Computed properties of Hf4PdZn (Cmmm)

The starting structure is a guess, made by putting other elements into another crystal's structure, and relaxing or resizing it with learned potentials.

How was it computed?
We optimised the atoms and lattice with plane-wave r2SCAN in our DFT code, keeping the symmetry. For comparison we relaxed it with the hybrid HSE06 (our DFT code), PBEsol (our DFT code) and the machine-learned potential MACE-MPA-0.

Computing times, on virtual CPUs of a shared AMD EPYC server
Method | k-points | One run
r2SCAN (our DFT code) | 9×9×8 | 93 s on 1 CPU
r2SCAN (GPAW) | 9×9×8 | not given
PBEsol (our DFT code) | 9×9×8 | 55 s on 1 CPU
r2SCAN (our DFT code, second run) | 9×9×8 | 71 s on 1 CPU
HISS (our DFT code) | 7×7×7 | 41 s on 8 CPUs
HSE06 (our DFT code) | 7×7×7 | 45 s on 8 CPUs
MACE-MPA-0 | n/a | under 1 s on 1 CPU
PBEsol+DMFT (w2dynamics) | 8×8×8 | not given
One run is the wall time to compute the 6-atom cell from scratch, at fixed geometry with those k-points, plus any analysis of its bands, orbitals and charges, which differs between methods. DMFT's k-points and times are for primitive cells, which can have fewer atoms, and one run covers its bands and all the iterations of its loop.

HSE06 tends to make a metal's bands too wide and its moments too large, so a GGA is often nearer to measurement. The density of states is a broadened average over interpolated bands, and can be 20% or more from the value at the Fermi level itself.

What does the calculation predict?
Property | r2SCAN | HSE06 | PBEsol | MACE-MPA-0
Formation energy (eV/atom) | −0.365 | −0.394 | −0.356 | −0.335
Volume per atom (Å³) | 19.43 | 19.76 | 18.97 | 19.64
Bulk modulus (GPa) | n/a | n/a | 133 | 125
Density of states at E_F (states/eV per atom) | 0.41 | 0.32 | 0.47 | n/a
Shear modulus (GPa) | n/a | n/a | 56 | 52
Debye temperature from elasticity (K) | n/a | n/a | 260 | 252
Highest phonon at Γ (cm⁻¹) | 173 | 173 | 173 | 157

It has no band gap in r2SCAN. It has none in HISS or HSE06 either. Dynamical mean-field theory (PBEsol+DMFT in w2dynamics; U = 5.1 eV and J = 0.7 eV on Pd d) describes the paramagnet at 600 K. Such results depend on U and J. The paramagnet is a Fermi liquid. It has a mass enhancement of 1.0 and no large unscreened d moment.

What is known of its stability?
At 0 K, r2SCAN finds no imaginary vibration at the zone centre.

Where are the atoms?
Orthorhombic, Cmmm (No. 65), with a = 4.503 Å, b = 11.497 Å, c = 4.505 Å
Zn 2c (0, 1/2, 1/2)
Pd 2a (0, 0, 0)
Hf 4i (0, 0.3408, 0), 4j (0, 0.1597, 1/2)